Relaxed structures from a DFT study of these cases:
- an O vacancy with added H near the interface of amorphous Al2O3 on amorphous InGaZn4O7
- an O vacancy near the interface of amorphous Al2O3 on amorphous InGaZn4O7

They can include metastable forms and reference structures, such as a clean host or a free molecule. Learned potentials proposed many of the starting structures, and made any amorphous part.

A periodic cell (Al52Ga11HIn11O154Zn44, charge +1), relaxed in r2SCAN:
273
Lattice="11 0 0 0 11 0 0 0 25.5228" pbc="T T T"
Al 3.601 1.337 0.032
Zn 3.547 4.398 0.048
O 5.549 3.969 0.143
Zn 0.544 1.352 0.195
Al 10.624 4.597 0.334
Zn 2.258 6.948 0.334
O 8.512 7.62 0.286
Zn 10.515 7.904 0.41
Zn 5.081 8.62 0.386
Ga 6.637 0.477 0.506
In 7.305 5.661 0.493
O 6.984 9.694 0.591
O 3.203 8.823 0.759
Zn 8.584 2.354 1.373
O 2.943 5.597 1.441
O 6 7.125 1.461
O 3.938 1.864 1.685
O 10.397 1.647 1.813
O 7.711 4.075 1.989
O 6.852 1.41 2.097
O 10.732 4.553 2.147
O 0.841 7.642 2.083
In 7.731 8.408 2.135
In 5.619 3.171 2.326
Zn 4.409 6.484 2.433
Zn 1.3 5.75 2.593
Zn 2.391 8.929 2.587
O 9.492 9.528 2.83
Zn 10.76 10.998 2.782
O 1.661 10.671 2.996
Ga 3.035 0.943 3.054
Zn 0.341 2.822 3.158
O 4.761 4.815 3.338
O 8.75 6.858 3.374
Zn 10.543 7.976 3.522
In 8.938 4.697 3.621
O 3.716 7.879 3.625
O 6.921 9.556 3.633
O 4.382 10.866 3.7
Zn 6.262 0.545 3.751
O 2.134 2.434 3.761
O 5.226 2.374 4.422
Zn 5.173 8.97 4.389
O 1.87 5.476 4.457
Ga 8.645 10.159 4.506
O 10.259 3.407 4.724
In 3.35 3.817 4.745
O 10.305 0.225 4.771
Zn 5.724 5.627 4.853
O 7.382 4.594 4.967
O 0.771 8.296 4.98
Zn 2.514 7.314 5.118
O 7.632 0.551 5.242
Ga 8.179 7.121 5.207
O 6.372 7.302 5.439
Zn 0.964 10.298 5.362
Zn 4.393 0.638 5.583
O 8.926 8.756 5.656
In 0.365 4.894 5.85
Zn 9.498 1.628 5.912
O 9.631 6.122 5.854
O 2.543 0.323 6.056
O 4.665 4.575 6.15
In 6.463 3.13 6.159
O 5.133 9.802 6.152
O 1.869 3.616 6.651
O 3.374 7.779 6.779
In 10.635 8.015 6.872
Zn 6.711 10.834 6.873
Zn 1.616 1.67 6.98
O 5.461 1.46 7.07
O 8.227 2.376 7.195
Zn 5.455 8.17 7.165
H 9.072 5.224 7.303
Zn 2.993 9.687 7.293
O 0.918 9.641 7.352
O 10.8 1.551 7.549
O 0.829 6.241 7.48
Zn 4.766 5.102 8.001
O 6.371 4.072 8.287
O 9.095 4.952 8.254
Zn 2.562 6.889 8.255
O 6.884 9.669 8.401
Zn 9.785 2.957 8.466
Ga 2.031 3.876 8.516
O 5.652 6.793 8.48
Zn 4.269 1.198 8.573
Zn 0.156 10.904 8.605
Zn 7.024 2.322 8.787
In 8.623 8.564 8.82
O 2.615 2.158 8.882
Zn 7.312 5.631 8.948
O 3.963 10.309 8.873
Zn 10.641 5.854 9.034
O 3.194 5.132 9.149
O 0.427 4.005 9.428
O 9.615 10.269 9.687
O 5.728 1.419 9.926
O 2.523 7.74 9.932
Zn 5.879 10.269 10.041
O 8.676 2.251 10.055
O 7.691 7.111 10.22
O 1.283 10.991 10.212
Zn 5.658 7.382 10.333
O 10.63 7.038 10.492
In 2.978 9.672 10.643
Ga 8.699 0.482 10.774
In 2.174 1.736 10.976
Zn 3.571 5.129 11.206
Ga 1.286 7.301 11.191
O 4.92 8.921 11.228
Ga 5.401 2.428 11.41
Ga 8.372 3.474 11.436
O 6.604 3.876 11.38
Zn 0.45 4.427 11.402
Zn 10.882 10.024 11.358
O 7.25 10.626 11.396
O 3.739 3.208 11.542
O 9.55 4.831 11.666
Zn 8.994 7.082 11.675
O 3.547 0.37 11.81
O 5.042 6.208 11.869
O 9.951 0.548 12.102
O 1.808 5.736 12.089
O 1.303 8.904 12.074
O 0.808 2.711 12.213
O 9.438 8.758 12.617
Zn 6.476 5.324 12.785
Zn 4.792 7.891 12.944
O 8.445 2.498 13.02
Zn 7.783 9.7 12.995
O 5.625 1.632 13.167
Ga 10.265 2.01 13.19
Al 4.13 0.522 13.437
O 8.062 6.28 13.505
Zn 9.733 5.337 13.666
Zn 0.045 8.636 13.663
O 3.064 7.525 13.848
Al 2.052 6.063 14.021
Zn 4.328 3.251 14.057
O 6.416 8.367 14.061
Ga 7.058 2.369 14.213
Zn 1.641 2.674 14.161
O 2.76 4.413 14.238
O 0.237 6.689 14.151
O 10.487 3.751 14.341
O 6.218 4.084 14.33
O 4.259 9.96 14.317
O 3.224 1.627 14.358
O 0.24 1.27 14.492
O 7.229 10.701 14.609
Al 7.627 7.325 14.914
Al 2.887 8.902 14.929
O 1.267 9.624 14.856
Al 5.826 9.77 15.233
Al 0.387 10.985 15.593
O 7.786 1.891 15.834
O 9.114 7.808 15.793
O 1.802 6.019 15.934
Al 8.139 0.185 16.015
Al 5.901 4.797 16.044
O 4.346 5.706 15.99
Al 0.156 6.736 15.994
O 9.719 10.415 15.964
O 4.613 3.256 16.146
Al 10.742 3.774 16.072
Al 2.963 4.444 16.131
O 1.48 3.263 16.24
O 6.84 6.391 16.162
O 5.329 0.16 16.543
O 10.104 5.419 16.544
O 3.204 8.398 16.581
O 6.403 8.908 16.675
O 7.379 4.176 16.992
Al 9.74 8.952 16.97
O 0.888 0.526 17.11
Al 4.835 1.785 17.094
O 0.342 8.189 17.056
O 9.843 2.882 17.233
Al 3.517 6.507 17.39
Al 1.606 2.004 17.517
Al 8.566 5.369 17.517
Al 7.945 2.559 17.554
O 7.728 10.997 17.749
Al 6.428 7.456 17.758
Al 1.929 8.649 17.813
O 3.277 1.536 17.919
O 3.051 4.741 17.906
Al 6.069 10.242 17.965
O 6.155 2.33 18.213
O 5.038 6.539 18.402
O 7.791 6.606 18.531
O 2.423 7.196 18.618
O 9.473 9.419 18.666
O 2.218 10.023 18.839
O 1.087 2.943 18.917
O 5.954 8.81 19.048
O 8.784 1.899 19.095
Al 10.197 3.07 19.09
O 9.172 4.576 19.079
Al 8.927 0.133 19.244
Al 3.31 0.348 19.237
O 5.068 0.119 19.319
Al 2.489 4.189 19.454
Al 5.716 3.096 19.72
O 6.441 4.69 20.047
O 3.91 3.102 20.073
O 1.117 5.287 20.062
Al 8.172 5.618 20.127
Al 5.179 5.933 20.055
Al 9.986 8.503 20.069
O 0.711 8.4 20.151
O 10.66 0.234 20.267
Al 2.002 6.958 20.319
Al 1.176 10.133 20.412
O 9.307 6.996 20.462
Al 5.009 8.652 20.541
O 3.555 5.581 20.616
O 7.742 10.797 20.567
Al 6.085 0.336 20.846
O 2.431 0.428 20.788
O 10.513 3.011 20.94
O 3.284 8.343 20.966
O 5.859 2.054 21.143
O 5.838 7.169 21.162
Al 0.559 4.341 21.41
Al 10.726 1.411 21.672
O 9.503 9.173 21.664
O 5.288 9.973 21.659
Al 4.183 2.608 21.813
O 2.175 3.741 22.039
O 8.37 5.516 21.999
O 1.807 6.632 22.128
Al 9.012 7.266 22.19
Al 8.374 10.456 22.246
O 0.939 10.055 22.362
O 9.227 1.089 22.545
Al 3.261 5.335 22.483
Al 2.327 0.31 22.585
Al 2.943 8.07 22.733
O 3.933 1.139 22.783
O 4.663 4.059 22.764
O 6.819 0.301 23.009
O 1.044 1.611 22.951
O 10.783 4.787 22.96
Al 5.936 7.227 23.034
O 7.625 7.883 23.039
O 4.179 6.831 23.135
Al 8.951 4.54 23.302
O 10.411 7.471 23.287
O 7.529 3.346 23.363
Al 10.593 9.294 23.365
Al 5.053 10.554 23.384
Al 7.883 1.634 23.547
O 3.245 9.834 23.487
Al 0.803 6.343 23.65
Al 1.631 3.269 23.777
Al 5.993 4.167 23.902
O 8.931 9.894 23.927
O 2.267 5.093 24.081
O 6.464 5.838 24.082
O 5.744 8.839 24.1
O 1.913 7.859 24.216
Al 7.682 8.823 24.587
O 3.023 2.746 24.76
Al 2.101 9.562 24.999
O 5.036 0.396 25.089
O 0.391 3.188 25.128
O 9.024 4.723 25.086
O 0.275 9.528 25.079
O 8.001 1.462 25.273
O 0.323 6.146 25.427
O 2.151 0.318 25.49

A periodic cell (Al52Ga11HIn11O154Zn44, charge +3), relaxed in r2SCAN:
273
Lattice="11 0 0 0 11 0 0 0 25.5228" pbc="T T T"
Zn 3.558 4.376 0.024
O 2.161 0.275 0.05
Al 3.602 1.305 0.055
O 5.549 3.936 0.143
Zn 0.54 1.305 0.163
Al 10.624 4.568 0.3
Zn 2.282 6.895 0.292
O 8.522 7.602 0.318
Zn 10.52 7.88 0.337
Zn 5.098 8.613 0.392
Ga 6.645 0.442 0.503
In 7.308 5.644 0.463
O 6.985 9.657 0.628
O 3.221 8.787 0.765
Zn 8.614 2.282 1.371
O 2.953 5.566 1.44
O 6.039 7.094 1.488
O 3.963 1.813 1.72
O 10.429 1.592 1.842
O 7.712 4.024 1.97
O 6.88 1.364 2.106
O 10.748 4.511 2.119
O 0.885 7.609 2.052
In 7.755 8.377 2.174
In 5.641 3.127 2.289
Zn 4.424 6.457 2.389
Zn 1.308 5.716 2.564
Zn 2.407 8.878 2.574
Zn 10.775 10.963 2.836
O 9.52 9.473 2.92
Ga 3.073 0.893 3.078
Zn 0.381 2.793 3.145
O 1.7 10.617 3.115
O 4.757 4.764 3.309
In 8.969 4.647 3.519
O 8.851 6.817 3.471
Zn 10.593 7.902 3.462
O 3.781 7.857 3.627
O 6.975 9.513 3.709
Zn 6.375 0.538 3.798
O 2.164 2.382 3.809
O 4.449 10.89 3.805
Zn 5.205 8.983 4.422
O 5.413 2.375 4.467
O 1.816 5.451 4.472
Ga 8.71 10.026 4.613
O 10.26 3.4 4.691
In 3.324 3.838 4.728
O 10.36 0.138 4.845
Zn 5.695 5.658 4.759
O 0.873 8.294 4.892
O 7.49 4.838 4.997
Zn 2.584 7.247 5.07
O 7.728 0.456 5.315
Ga 8.183 6.876 5.303
Zn 1.094 10.299 5.313
O 6.377 7.292 5.441
Zn 4.453 0.673 5.633
Zn 9.52 1.56 5.932
In 0.315 4.828 5.899
O 8.928 8.622 5.852
In 6.529 3.227 6.131
O 4.649 4.63 6.088
O 9.687 6.154 6.13
O 2.608 0.289 6.171
O 5.133 9.744 6.268
O 1.871 3.607 6.669
In 10.822 7.929 6.698
O 3.356 7.727 6.779
Zn 6.708 10.791 6.881
Zn 1.638 1.663 7.02
O 5.578 1.419 7.129
O 8.297 2.49 7.13
Zn 5.443 7.99 7.092
H 8.082 8.996 7.223
Zn 3.127 9.654 7.315
O 0.879 9.562 7.39
O 10.819 1.544 7.585
O 0.775 6.189 7.593
Zn 4.721 5.083 7.958
O 7.508 9.316 7.973
O 6.296 4.02 8.178
Zn 2.52 6.854 8.25
Zn 9.771 2.935 8.506
Ga 2.047 3.874 8.533
O 5.643 6.755 8.538
Zn 4.32 1.196 8.585
Zn 0.2 10.898 8.613
Zn 7.047 2.321 8.719
O 2.686 2.17 8.896
Zn 7.209 5.556 9.038
Zn 10.444 5.708 9.035
O 4.004 10.308 8.961
O 3.199 5.149 9.148
O 8.871 4.622 9.269
O 0.468 3.988 9.454
In 8.466 8.772 9.83
O 9.7 10.4 9.775
O 2.369 7.751 9.885
O 5.779 1.472 9.995
O 8.616 2.176 10.057
O 10.356 7.305 10.143
O 1.302 0.083 10.272
Zn 5.495 7.356 10.376
O 7.522 7.069 10.452
Zn 5.482 10.564 10.596
In 2.857 9.621 10.654
Ga 8.641 0.553 10.862
In 2.286 1.79 11.013
Ga 1.002 7.361 11.026
Ga 8.484 3.778 11.095
O 7.351 10.24 11.119
O 6.661 4.081 11.241
Zn 3.438 5.224 11.217
O 4.781 8.876 11.309
Ga 5.486 2.645 11.384
Zn 0.493 4.389 11.436
O 3.769 3.298 11.537
Zn 10.947 10.296 11.508
O 3.715 0.34 11.71
O 9.683 4.999 11.829
Zn 8.949 6.869 11.835
O 4.937 6.203 11.923
O 1.657 5.864 12
O 1.165 8.905 12.01
O 0.745 2.642 12.159
O 9.694 0.475 12.338
O 9.353 8.658 12.529
O 8.44 2.737 12.832
Zn 6.443 5.373 12.777
O 5.732 1.648 13.042
Zn 4.717 7.844 13.035
Zn 7.778 9.62 13.052
Ga 10.171 2.089 13.214
Al 4.221 0.563 13.38
O 8 6.245 13.613
Zn 10.957 8.611 13.644
Zn 9.66 5.298 13.842
O 2.967 7.566 13.851
Zn 4.28 3.349 14.013
Al 1.958 6.113 14.032
O 3.229 1.706 14.135
Ga 7.116 2.485 14.101
O 6.351 8.345 14.078
Zn 1.587 2.673 14.17
O 2.663 4.457 14.182
O 0.163 6.706 14.182
O 6.148 4.112 14.289
O 4.222 10.009 14.297
O 0.227 1.253 14.413
O 10.478 3.712 14.389
O 7.173 10.673 14.553
O 1.194 9.633 14.788
Al 2.825 8.955 14.92
Al 7.553 7.331 14.984
Al 5.77 9.774 15.247
Al 0.331 10.992 15.548
O 7.795 1.913 15.72
O 9.066 7.812 15.809
Al 8.096 0.201 15.948
O 1.743 6.017 15.941
O 9.668 10.415 15.911
Al 5.852 4.791 16.046
O 4.293 5.707 15.971
Al 0.108 6.749 16.028
O 4.554 3.252 16.105
Al 10.733 3.768 16.12
Al 2.909 4.457 16.118
O 1.469 3.241 16.231
O 6.765 6.388 16.205
O 5.312 0.166 16.521
O 10.061 5.411 16.544
O 3.162 8.442 16.56
O 6.413 8.918 16.67
O 7.362 4.153 16.949
O 0.304 8.218 17.05
Al 9.698 8.979 16.965
O 0.866 0.512 17.058
Al 4.804 1.795 17.075
O 9.817 2.85 17.238
Al 3.493 6.499 17.399
Al 1.579 1.979 17.518
Al 7.922 2.522 17.522
Al 8.524 5.349 17.531
O 7.713 0.065 17.699
Al 6.401 7.465 17.781
Al 1.899 8.665 17.809
O 3.254 1.524 17.901
O 3.023 4.739 17.895
Al 6.067 10.263 17.961
O 6.124 2.34 18.178
O 5.005 6.547 18.409
O 7.761 6.595 18.539
O 2.392 7.203 18.602
O 9.425 9.435 18.66
O 2.197 10.037 18.834
O 1.057 2.933 18.905
O 5.94 8.823 19.04
O 8.74 1.911 19.109
Al 10.163 3.061 19.104
O 9.152 4.572 19.079
Al 8.912 0.15 19.245
Al 3.302 0.351 19.235
O 5.062 0.129 19.308
Al 2.472 4.178 19.447
Al 5.703 3.086 19.706
O 6.423 4.681 20.04
O 3.893 3.087 20.06
O 1.104 5.275 20.058
Al 8.154 5.615 20.131
Al 5.163 5.924 20.058
O 0.686 8.401 20.13
Al 9.958 8.509 20.059
O 10.645 0.234 20.258
Al 1.977 6.954 20.309
Al 1.162 10.131 20.404
O 9.286 6.998 20.46
Al 4.993 8.647 20.535
O 3.539 5.569 20.612
O 7.727 10.789 20.561
Al 6.072 0.33 20.844
O 2.422 0.43 20.784
O 10.501 3.001 20.95
O 3.265 8.337 20.957
O 5.846 2.048 21.133
O 5.828 7.166 21.158
Al 0.551 4.33 21.41
Al 10.72 1.397 21.675
O 9.49 9.167 21.668
O 5.271 9.966 21.655
Al 4.171 2.594 21.801
O 2.162 3.723 22.043
O 8.36 5.504 21.996
O 1.793 6.623 22.124
Al 9.005 7.255 22.191
Al 8.359 10.446 22.243
O 0.936 10.04 22.347
O 9.223 1.07 22.547
Al 3.253 5.324 22.476
Al 2.327 0.292 22.574
Al 2.928 8.063 22.724
O 3.928 1.129 22.788
O 4.646 4.04 22.765
O 6.808 0.293 23.007
O 1.042 1.582 22.965
O 10.776 4.783 22.96
Al 5.925 7.217 23.031
O 4.166 6.826 23.13
O 7.623 7.85 23.061
Al 8.947 4.52 23.285
O 10.401 7.469 23.3
O 7.524 3.329 23.363
Al 10.584 9.295 23.35
Al 5.047 10.549 23.382
Al 7.879 1.618 23.545
O 3.234 9.828 23.496
Al 0.79 6.328 23.637
Al 1.631 3.237 23.777
Al 5.986 4.142 23.889
O 8.917 9.88 23.933
O 2.269 5.072 24.084
O 6.433 5.818 24.084
O 5.748 8.833 24.107
O 1.905 7.846 24.218
Al 7.68 8.803 24.596
O 3.002 2.71 24.795
Al 2.107 9.54 25.008
O 5.039 0.375 25.102
O 0.37 3.145 25.114
O 9.018 4.711 25.074
O 0.276 9.533 25.07
O 8.004 1.432 25.273
O 0.326 6.118 25.42

A periodic cell (Al52Ga11HIn11O154Zn44, charge +3), relaxed in r2SCAN:
273
Lattice="11 0 0 0 11 0 0 0 25.5228" pbc="T T T"
O 2.169 0.289 0.018
Al 3.613 1.316 0.021
Zn 0.548 1.327 0.127
O 5.556 3.949 0.141
Zn 3.568 4.353 0.056
Zn 2.362 6.835 0.169
Al 10.629 4.592 0.306
O 8.527 7.614 0.312
Zn 10.54 7.89 0.382
Zn 5.096 8.632 0.375
Ga 6.65 0.455 0.511
In 7.324 5.68 0.463
O 6.991 9.67 0.606
O 3.211 8.777 0.742
Zn 8.585 2.326 1.349
O 2.938 5.582 1.431
O 6.015 7.12 1.471
O 3.948 1.857 1.681
O 10.41 1.631 1.789
O 7.715 4.067 1.966
O 6.876 1.371 2.105
O 10.732 4.541 2.126
O 0.815 7.639 2.099
In 7.723 8.395 2.162
In 5.662 3.174 2.28
Zn 4.397 6.502 2.385
Zn 1.293 5.76 2.549
Zn 2.363 8.882 2.524
Zn 10.644 10.981 2.73
O 9.47 9.474 2.916
Ga 3.034 0.946 3.013
O 1.633 10.66 3.01
Zn 0.332 2.816 3.128
O 4.732 4.824 3.296
O 8.769 6.85 3.453
Zn 10.527 7.907 3.508
In 8.931 4.686 3.556
O 3.72 7.892 3.62
O 6.918 9.561 3.67
Zn 6.267 0.62 3.842
O 2.119 2.393 3.798
O 4.339 10.963 3.843
O 5.482 2.478 4.343
Zn 5.211 8.935 4.406
O 1.809 5.477 4.468
Ga 8.621 10.032 4.616
O 10.214 3.392 4.684
In 3.32 3.843 4.674
O 10.277 0.167 4.784
Zn 5.655 5.679 4.779
O 0.84 8.375 4.936
O 7.452 4.875 5.034
Zn 1.064 10.366 4.983
Zn 2.561 7.281 5.094
O 7.659 0.463 5.345
Ga 8.112 6.918 5.305
O 6.305 7.317 5.481
Zn 4.211 0.429 5.736
Zn 9.428 1.542 5.924
In 0.307 4.811 5.866
O 8.861 8.642 5.853
O 9.703 6.172 5.977
In 6.452 3.216 6.118
O 4.597 4.619 6.079
O 5.109 9.73 6.178
O 2.332 0.089 6.251
O 1.806 3.538 6.662
In 10.723 7.93 6.668
O 3.255 7.731 6.844
Zn 6.635 10.819 6.885
O 5.356 1.46 6.986
Zn 1.534 1.616 7.049
O 8.213 2.467 7.142
Zn 5.383 8.131 7.192
Zn 2.728 9.534 7.491
O 10.711 1.435 7.606
O 0.716 6.121 7.584
Zn 4.692 5.109 7.929
O 0.723 9.127 8.005
O 6.269 4.051 8.185
Zn 2.414 6.813 8.3
Zn 4.25 1.223 8.539
Zn 9.718 2.869 8.516
Ga 2.013 3.844 8.513
O 5.591 6.777 8.549
O 6.641 9.725 8.467
Zn 7.018 2.354 8.743
Zn 0.075 10.841 8.676
O 2.586 2.123 8.883
O 3.782 10.352 8.919
Zn 10.446 5.609 9.035
O 3.173 5.1 9.145
Zn 7.168 5.567 9.089
O 8.863 4.585 9.259
H 0.108 7.976 9.428
O 0.465 3.921 9.498
In 8.022 8.924 9.709
O 9.555 10.294 9.799
O 5.729 1.449 9.918
O 2.754 7.656 10.01
O 8.595 2.16 10.086
O 10.859 7.263 10.071
Zn 5.59 10.412 10.124
Zn 4.96 7.369 10.239
O 1.167 0.045 10.326
O 7.762 7.036 10.321
In 2.851 9.723 10.725
Ga 8.628 0.551 10.927
In 2.191 1.772 10.987
Ga 8.496 3.79 11.103
O 6.654 4.035 11.246
Zn 3.539 5.085 11.243
Ga 1.4 7.268 11.199
O 4.819 8.975 11.276
O 7.294 10.321 11.27
Ga 5.487 2.555 11.37
O 3.772 3.21 11.524
Zn 0.495 4.378 11.461
Zn 10.824 10.101 11.509
O 3.58 0.402 11.778
O 9.708 5.077 11.78
O 4.951 6.229 11.889
Zn 8.934 6.956 11.851
O 1.256 8.871 12.031
O 1.784 5.729 12.095
O 0.769 2.659 12.22
O 9.738 0.469 12.358
O 9.461 8.68 12.558
O 8.485 2.757 12.829
Zn 6.447 5.372 12.752
Zn 4.796 7.912 12.99
O 5.745 1.65 13.054
Zn 7.825 9.637 13.069
Ga 10.207 2.079 13.236
Al 4.228 0.554 13.387
O 8.025 6.256 13.585
Zn 0.035 8.58 13.704
Zn 9.7 5.315 13.816
O 3.033 7.547 13.841
Ga 7.155 2.492 14.094
Zn 4.349 3.295 14.063
Al 2.062 6.071 14.097
O 6.41 8.355 14.072
Zn 1.662 2.628 14.195
O 2.737 4.408 14.238
O 0.248 6.675 14.202
O 3.307 1.66 14.29
O 6.192 4.121 14.29
O 4.278 9.982 14.282
O 10.486 3.726 14.395
O 0.256 1.27 14.46
O 7.221 10.682 14.576
O 1.26 9.64 14.797
Al 2.886 8.942 14.916
Al 7.59 7.329 14.98
Al 5.819 9.783 15.253
Al 0.38 10.986 15.567
O 7.839 1.924 15.715
O 9.108 7.806 15.791
O 9.715 10.407 15.911
Al 8.152 0.214 15.952
O 4.336 5.696 15.984
O 1.821 6.015 15.98
O 4.617 3.257 16.141
Al 10.763 3.755 16.12
Al 5.899 4.792 16.054
Al 0.176 6.727 16.051
Al 2.979 4.414 16.156
O 6.802 6.389 16.199
O 1.5 3.236 16.253
O 5.341 0.155 16.53
O 10.116 5.407 16.567
O 3.204 8.437 16.56
O 6.458 8.916 16.672
O 7.403 4.156 16.959
O 0.345 8.216 17.043
Al 9.732 8.967 16.958
O 0.895 0.5 17.085
Al 4.837 1.78 17.085
O 9.849 2.845 17.247
Al 3.511 6.491 17.394
Al 1.605 1.973 17.538
Al 7.952 2.521 17.529
Al 8.569 5.346 17.54
O 7.751 0.077 17.697
Al 6.429 7.464 17.779
Al 1.94 8.671 17.805
O 3.284 1.525 17.91
O 3.071 4.725 17.922
Al 6.106 10.263 17.964
O 6.159 2.333 18.185
O 5.027 6.556 18.409
O 7.79 6.594 18.535
O 2.411 7.201 18.596
O 9.452 9.432 18.651
O 2.235 10.034 18.84
O 1.085 2.926 18.925
O 5.972 8.824 19.04
O 8.767 1.915 19.118
Al 10.19 3.061 19.112
O 9.181 4.574 19.09
Al 8.942 0.152 19.243
Al 3.334 0.352 19.245
O 5.095 0.133 19.311
Al 2.497 4.175 19.469
Al 5.729 3.086 19.707
O 6.441 4.685 20.036
O 1.117 5.282 20.046
O 3.919 3.081 20.077
Al 8.172 5.617 20.131
Al 5.177 5.924 20.053
O 0.706 8.407 20.129
Al 9.978 8.51 20.056
O 10.667 0.24 20.257
Al 1.99 6.956 20.3
Al 1.183 10.135 20.403
O 9.308 7 20.457
Al 5.011 8.648 20.526
O 3.554 5.568 20.613
O 7.751 10.788 20.553
O 2.441 0.431 20.788
Al 6.101 0.33 20.852
O 3.281 8.338 20.945
O 10.515 3.011 20.957
O 5.882 2.052 21.138
O 5.837 7.166 21.157
Al 0.555 4.352 21.405
O 5.284 9.967 21.648
Al 10.736 1.405 21.675
O 9.505 9.173 21.66
Al 4.219 2.593 21.81
O 2.16 3.755 22.046
O 8.363 5.518 21.995
O 1.799 6.627 22.114
Al 9.009 7.269 22.183
Al 8.378 10.453 22.237
O 0.945 10.051 22.352
O 9.235 1.081 22.543
Al 3.261 5.333 22.475
Al 2.34 0.302 22.576
Al 2.935 8.076 22.706
O 3.948 1.133 22.79
O 4.661 4.05 22.766
O 6.82 0.297 22.987
O 1.055 1.595 22.967
O 10.78 4.804 22.956
Al 5.931 7.23 23.026
O 4.17 6.84 23.131
O 7.628 7.868 23.051
Al 8.951 4.534 23.285
O 10.399 7.479 23.294
O 7.532 3.342 23.359
Al 10.593 9.3 23.357
Al 5.06 10.546 23.376
Al 7.883 1.628 23.533
O 3.247 9.834 23.486
Al 0.778 6.345 23.621
Al 1.639 3.261 23.769
Al 5.997 4.159 23.893
O 8.93 9.892 23.926
O 2.288 5.103 24.094
O 6.442 5.836 24.084
O 5.752 8.842 24.095
O 1.895 7.87 24.186
Al 7.693 8.815 24.59
O 3.015 2.724 24.764
Al 2.106 9.547 24.994
O 5.049 0.375 25.095
O 0.39 3.177 25.111
O 9.026 4.724 25.072
O 0.277 9.541 25.081
O 7.999 1.445 25.26
O 0.341 6.138 25.417
